LaYCu2In6 (Amm2)

This crystal was derived from LaCuIn3 (I4mm; itself a constructed crystal) by replacing 50% of the La by Y in an ordered pattern.

Method
The DFT code relaxed the cell in r2SCAN, with the DFT code's soft PAW datasets, plane waves to 500 eV, Gaussian smearing of 0.1 eV. A copy was also relaxed with the hybrid HSE06, PBEsol and the hybrid HISS+SOC.

Computing times, on virtual CPUs of a shared AMD EPYC server
Method | k-points | One run
r2SCAN | 6×6×6 | 2.8 min on 1 CPU
PBEsol | 6×6×6 | 1.8 min on 1 CPU
r2SCAN+SOC | 6×6×6 | 13 min on 8 CPUs
HSE06 | 6×6×6 | 1.9 min on 8 CPUs
HISS+SOC | 6×6×6 | 9.3 min on 16 CPUs
One run is the wall time to compute the 10-atom cell from scratch, at fixed geometry with those k-points, plus any analysis of its bands, orbitals and charges, which differs between methods.

HSE06 tends to make a metal's bands too wide and its moments too large, so a GGA is often nearer to measurement. HISS+SOC tends to make a metal's bands too wide and its moments too large, so a GGA is often nearer to measurement. HISS is a doubly range-separated hybrid on PBE, with exact exchange only at middle range. The density of states is a broadened average over interpolated bands, and can be 20% or more from the value at the Fermi level itself.

Properties
Formation energy (eV/atom): r2SCAN gives −0.416, HSE06 gives −0.413, PBEsol gives −0.342
Volume per atom (Å³): r2SCAN gives 23.26, HSE06 gives 23.41, PBEsol gives 22.63, HISS+SOC gives 23.17
Bulk modulus (GPa): PBEsol gives 73
Density of states within 0.4 eV of E_F (states/eV per atom): r2SCAN gives 0.28, HSE06 gives 0.23, PBEsol gives 0.31, HISS+SOC gives 0.21

It has no band gap in r2SCAN. It has none in HSE06 or HISS+SOC either.

Stability
At 0 K, r2SCAN finds no imaginary vibration at the zone centre. Its r2SCAN energy of mixing from LaCuIn3 and YCuIn3 in the I4mm structure is +5 meV/atom.

Structure
The crystal is orthorhombic, Amm2 (No. 38), with a = 6.294 Å, b = 6.291 Å, c = 11.749 Å. Its sites are Cu 2a (0, 0, 0.6226), 2b (1/2, 0, 0.1218); In 2b (1/2, 0, 0.9101), 2a (0, 0, 0.4103), 8f (0.250, 0.249, 0.2419); Y 2a (0, 0, 0.0097); La 2b (1/2, 0, 0.5064).